Relaxed point defects in Cu3In2GaSe6 (C2)

Each is one defect in a periodic cell, named by the atoms that it adds and removes. Nearby atoms may have rearranged, and its site needn't be the most stable one. Unless it was free, the lattice is the bulk crystal's, which may come from another functional.

In in place of one Se atom (Cu18Ga6In13Se35, charge -3), relaxed in r2SCAN:
72
Lattice="0 11.4922 0 4.0352 0 -12.1763 -12.1607 5.7461 0.0171" pbc="T T T"
Se 2.139 1.494 -12.133
Cu -0.015 5.729 -12.136
Cu -8.108 5.755 -12.147
Se -1.88 7.264 -12.096
Cu -4.067 11.507 -12.087
Se -5.972 12.977 -12.071
Cu 1.972 8.737 -10.355
Se -8.113 15.731 -10.258
Cu -2.038 2.873 -10.198
Se -0.007 4.221 -10.248
Cu -6.117 8.63 -10.207
Se -4.086 9.978 -10.216
Ga 2.038 2.882 -10.124
Se -4.002 4.273 -10.061
Ga -2.056 8.623 -10.089
Se -8.109 10.044 -10.125
Se -0.052 10.031 -10.053
Ga -6.048 14.4 -10.084
Cu -8.18 11.766 -8.458
Se 2.044 7.414 -8.351
Se -5.917 7.184 -8.304
Se 1.876 1.413 -8.167
Cu -4.011 5.757 -8.166
Se -1.977 12.969 -8.23
In -8.04 5.771 -8.143
In 0.055 5.763 -8.133
Se -2.122 7.241 -8.065
Cu -0.082 11.507 -8.128
Se -6.228 13.025 -8.077
In -4.101 11.448 -8.035
In -8.646 10.201 -6.608
Se -4.322 4.409 -6.194
Se -0.15 10.112 -6.171
Cu 1.867 2.627 -6.093
In -2.131 2.986 -6.056
Cu -2.051 8.619 -6.056
Se 0.136 4.3 -5.974
In -6.416 8.721 -6.045
Cu -6.142 14.326 -6.009
In -10.166 14.383 -5.996
Se -3.986 10.013 -5.91
Se -8.021 15.863 -5.939
In -8.169 11.336 -4.175
Cu 0.042 5.796 -4.075
Se -9.993 7.203 -4.058
Se -1.914 7.229 -4.06
Cu -8.052 5.752 -3.96
In -4.095 5.757 -3.971
Cu -4.092 11.51 -4.039
Se -5.999 12.993 -4.009
In -0.013 11.483 -3.929
Se -2.171 12.941 -3.914
Se -6.171 7.213 -3.792
Se -10.277 13.049 -3.789
Se 0 4.175 -2.27
Se -8.111 4.23 -2.093
Ga -10.082 8.634 -2.055
Se -4.081 9.988 -2.13
Cu -2.017 2.845 -1.965
Ga -2.064 8.598 -2.039
Ga -6.06 14.368 -2.045
Cu -6.114 8.668 -1.881
Se -4.015 4.223 -1.838
Se -0.043 9.93 -1.803
Se -8.117 10.017 -1.787
Cu -10.124 14.405 -1.828
In 0.023 5.712 -0.154
In -8.082 5.795 -0.001
Se -2.146 7.215 -0.039
Se -10.263 7.259 -0.038
In -4.067 11.514 -0.015
Se -6.203 13.004 -0.01

In in place of one Se atom (Cu18Ga6In13Se35, charge -2, atomic moments summing to 0.6 μB), loosely relaxed in r2SCAN:
72
Lattice="0 11.4922 0 4.0352 0 -12.1763 -12.1607 5.7461 0.0171" pbc="T T T"
In -4.062 5.774 -12.16
Se 2.139 1.494 -12.13
Cu -0.009 5.745 -12.143
Cu -8.108 5.76 -12.142
Se -1.904 7.245 -12.103
Cu -4.062 11.505 -12.111
Se -5.967 12.983 -12.093
Se -0.01 4.229 -10.254
Cu 1.985 8.726 -10.331
Se -8.109 15.732 -10.262
Cu -2.034 2.871 -10.203
Cu -6.093 8.611 -10.202
Se -4.084 9.984 -10.231
Ga 2.019 2.875 -10.122
Ga -2.061 8.62 -10.1
Se -8.102 10.005 -10.113
Se -0.047 10.014 -10.053
Ga -6.072 14.376 -10.096
Se -4.024 4.237 -10.048
Cu -8.198 11.761 -8.499
Se -5.903 7.175 -8.289
Se 2.038 7.395 -8.325
Se 1.869 1.4 -8.172
Cu -4.007 5.743 -8.171
Se -1.968 12.963 -8.234
In -8.034 5.77 -8.139
In 0.031 5.757 -8.133
Se -2.131 7.246 -8.07
In -4.094 11.443 -8.052
Cu -0.079 11.486 -8.14
Se -6.23 13.014 -8.071
In -8.688 10.155 -6.607
Se -4.263 4.388 -6.192
Se -0.136 10.105 -6.174
Cu 1.733 2.616 -6.117
In -2.143 2.914 -6.053
Cu -2.042 8.613 -6.059
In -6.368 8.744 -6.056
Cu -6.122 14.344 -6.015
In -10.15 14.378 -5.977
Se 0.041 4.326 -5.945
Se -3.961 10.031 -5.911
Se -8.012 15.862 -5.935
In -8.124 11.374 -4.187
Se -9.995 7.227 -4.062
Se -1.913 7.24 -4.056
Cu -8.057 5.757 -3.962
In -4.088 5.762 -3.97
Cu 0.038 5.806 -4.029
Cu -4.088 11.506 -4.028
In -0.006 11.503 -3.972
Se -5.97 13.017 -4.008
Se -2.167 12.945 -3.887
Se -6.172 7.214 -3.817
Se -10.265 13.037 -3.781
Se 0.001 4.202 -2.211
Se -8.115 4.24 -2.09
Ga -2.052 8.629 -2.051
Se -4.086 9.987 -2.123
Ga -10.078 8.65 -2.043
Ga -6.06 14.379 -2.038
Cu -2.01 2.863 -1.945
Cu -6.112 8.653 -1.891
Se -4.014 4.231 -1.84
Se -8.103 10.02 -1.816
Se -0.029 9.985 -1.843
Cu -10.138 14.424 -1.841
In 0.016 5.739 -0.105
Se -2.141 7.238 -0.044
Se -10.254 7.254 -0.038
In -4.064 11.512 -0.01
Se -6.199 13.003 -0.012

In in place of one Cu atom (Cu17Ga6In13Se36, charge +2), relaxed in r2SCAN:
72
Lattice="0 11.4922 0 4.0352 0 -12.1763 -12.1607 5.7461 0.0171" pbc="T T T"
In -4.052 5.738 -12.156
Se 2.138 1.459 -12.149
Se -1.913 7.23 -12.12
Se -5.954 12.974 -12.13
Cu -2.077 2.874 -10.26
Se -0.049 4.207 -10.301
Cu -6.091 8.632 -10.257
Cu 2.001 8.634 -10.257
Se -4.081 9.969 -10.289
Se -8.127 15.697 -10.29
Ga 2.019 2.933 -10.238
Ga -2.053 8.622 -10.125
Ga -6.083 14.354 -10.129
Se -4.061 4.231 -10.027
Se -8.097 9.978 -10.049
Se -0.008 9.97 -10.047
Se 1.911 1.398 -8.251
In -0.016 5.829 -8.275
Se -5.957 7.23 -8.294
Se 2.155 7.225 -8.295
Se -1.925 12.956 -8.301
In -8.004 5.659 -8.154
Cu -4.057 5.761 -8.177
Cu -8.092 11.539 -8.235
In -4.071 11.481 -8.175
Cu -0.059 11.468 -8.178
Se -2.174 7.262 -8.093
Se -6.195 13.008 -8.089
Se -4.201 4.379 -6.207
Se -0.128 10.076 -6.23
Se -8.067 10.211 -6.188
In -2.156 2.811 -6.105
In 2.017 2.886 -6.086
In -5.97 8.558 -6.064
Cu -2.043 8.61 -6.084
In -10.14 14.361 -6.076
Cu -6.077 14.359 -6.075
Se -0.06 4.464 -5.968
Se -3.924 10.126 -5.95
Se -7.997 15.827 -5.931
Se -1.924 7.256 -4.069
Se -5.949 13.007 -4.067
Cu -8.05 5.711 -3.977
In -4.052 5.737 -3.982
In -0.119 11.403 -4.008
Cu -4.062 11.508 -3.984
Cu -0.023 5.787 -3.923
Se -10.035 7.141 -3.908
Se -6.2 7.213 -3.866
In -8.107 11.575 -3.882
Se -10.278 12.971 -3.872
Se -2.166 12.976 -3.873
Se -8.119 4.219 -2.107
Se -0.031 4.227 -2.108
Se -4.066 9.974 -2.131
Ga -2.044 8.607 -2.033
Ga -6.072 14.368 -2.037
Cu -2.034 2.88 -1.912
Se -4.043 4.223 -1.869
Cu -6.046 8.616 -1.907
Ga -10.143 8.681 -1.925
Se -8.074 9.956 -1.854
Se 0.002 9.952 -1.869
Cu -10.127 14.374 -1.911
Cu -4.059 5.736 0.003
Se -10.26 7.207 -0.013
Se -2.168 7.228 -0.032
In -12.158 11.534 0.017
Cu -8.093 11.483 0.011
In -4.069 11.482 -0.001
Se -6.208 12.976 -0.042
Cu -12.156 17.215 0.014

One Cu vacancy (Cu35Ga12In24Se72, charge -1), relaxed in r2SCAN:
143
Lattice="-8.0887 -5.7461 12.182 -8.1255 5.7461 -12.1592 4.0352 -11.4922 -12.1763" pbc="T T T"
In -4.085 -5.787 -20.392
In -6.097 -8.612 -18.251
Cu -6.105 -2.887 -18.261
Se -3.962 -7.132 -18.143
In -8.136 -5.751 -16.173
Cu -4.087 -5.744 -16.173
Se -5.985 -4.246 -16.241
Se -4.081 -7.274 -14.3
Se -8.142 -1.518 -14.288
Ga -10.14 -8.646 -14.163
Ga -2.038 -8.633 -14.209
Ga -6.106 -2.879 -14.213
Cu -6.092 -8.623 -14.095
Se -8.109 -7.268 -14.053
Se 0.002 -7.284 -14.056
Se -4.07 -1.522 -14.055
In 0.05 -11.454 -12.18
Se -10.368 -10.053 -12.231
Se -2.158 -10.025 -12.208
Cu -8.126 -5.765 -12.16
In -4.07 -5.755 -12.17
Cu -0.016 -5.763 -12.176
Se -6.224 -4.268 -12.202
In -8.123 0.015 -12.16
Cu -4.077 -0.006 -12.165
In -8.194 -11.451 -12.149
Se 2.225 -10.056 -12.101
Se -5.982 -10.025 -12.123
Se -10.027 -4.268 -12.12
Se -1.917 -4.265 -12.135
Se -5.969 1.489 -12.12
Se -8.091 4.258 -10.351
Cu -10.17 -8.65 -10.293
Se -8.143 -7.284 -10.275
Se -0.033 -7.267 -10.281
Se -4.075 -1.525 -10.277
Cu -2.049 -8.623 -10.235
Ga 1.997 -8.648 -10.169
Cu -6.098 -2.874 -10.228
Ga -6.101 -8.632 -10.124
Ga -10.145 -2.88 -10.113
Ga -2.04 -2.88 -10.122
Ga -6.133 2.884 -10.102
Se -12.171 -7.272 -10.022
Se -4.057 -7.271 -10.038
Se -8.105 -1.522 -10.035
Se -10.032 -10.033 -8.285
Se -1.905 -10.038 -8.275
Se -5.966 -4.289 -8.268
Se -10.012 1.469 -8.271
Cu -8.119 -11.492 -8.168
In -4.062 -11.491 -8.153
Cu 0.015 -11.493 -8.185
In -8.115 -5.753 -8.157
Cu -12.163 -5.744 -8.159
Cu -4.052 -5.743 -8.165
In -0.004 -5.747 -8.163
Cu -8.11 0.001 -8.16
In -4.058 0.005 -8.153
Se -6.216 -9.996 -8.09
Se 1.91 -9.993 -8.11
Se -10.264 -4.247 -8.082
Se -2.154 -4.244 -8.091
Se -6.208 1.491 -8.08
Se -8.229 -12.891 -6.2
Se -0.124 -12.892 -6.216
Se -12.288 -7.145 -6.195
Se -4.182 -7.149 -6.204
Se -8.234 -1.399 -6.196
In -6.087 -14.373 -6.054
In -10.148 -8.632 -6.091
Cu -6.094 -8.631 -6.079
In -2.033 -8.618 -6.086
Cu -10.146 -2.879 -6.069
In -6.087 -2.865 -6.079
Cu -2.029 -2.869 -6.081
Cu -6.092 2.871 -6.079
Se -3.944 -12.889 -5.952
Se -8.005 -7.148 -5.951
Se 0.113 -7.148 -5.963
Se -3.942 -1.394 -5.95
Se -12.052 -1.393 -5.939
Se -5.969 -9.994 -4.065
Se -1.913 -4.252 -4.08
Se -10.024 -4.242 -4.055
Se -5.964 1.498 -4.068
In -8.12 -11.5 -3.993
Cu -4.073 -11.492 -3.987
In -12.18 -5.738 -3.998
Cu -8.127 -5.74 -3.992
In -4.061 -5.74 -4.006
Cu -0.012 -5.741 -4.005
Cu -12.191 0.007 -3.969
In -8.117 0.006 -3.996
Cu -4.061 0.005 -3.981
Se -10.264 -10.029 -3.881
Se -2.158 -10.03 -3.892
Se -14.323 -4.272 -3.865
Se -6.214 -4.283 -3.888
Se -10.269 1.461 -3.884
Se -4.062 -13.02 -2.125
Se -8.124 -7.263 -2.117
Ga -1.987 -2.861 -2.055
Se -12.196 -1.516 -2.097
Se -4.062 -1.526 -2.113
Ga -6.085 -8.625 -2.036
Ga -10.158 -2.861 -2.029
Cu -6.064 -14.4 -1.86
Cu -10.133 -8.609 -1.925
Cu -2.025 -8.613 -1.932
Se -4.049 -7.269 -1.883
Cu -6.072 -2.865 -1.927
Cu -14.249 -2.828 -1.908
Se -8.103 -1.527 -1.877
Se -0.03 -1.486 -1.808
In -4.053 -11.512 0.006
Se -6.204 -10.01 -0.027
Cu -4.046 -5.752 0.005
In -8.107 -5.739 0.015
Se -10.265 -4.258 -0.021
Se -5.948 -4.262 0.047
Se -2.152 -4.259 -0.041
Cu -8.107 -0.012 0.011
Cu -6.081 -8.612 1.948
Se -4.055 -7.269 1.896
Cu -1.957 -2.835 1.931
Se -8.106 -1.526 1.9
Cu -10.141 -2.858 1.955
Se -8.089 -7.266 2.146
Ga -6.054 -2.863 2.054
Se -12.151 -1.523 2.136
Se -4.012 -1.521 2.118
Se -5.947 -10.026 3.91
Se -9.998 -4.279 3.912
Cu -8.086 -5.737 4.019
In -4.032 -5.738 4.02
Se -6.188 -4.241 4.08
Se -8.212 -7.127 5.989
In -6.078 -8.605 6.1
Cu -6.071 -2.882 6.1
Se -5.96 -4.242 8.111
In -8.089 -5.784 8.239
Se -10.234 -4.288 8.312
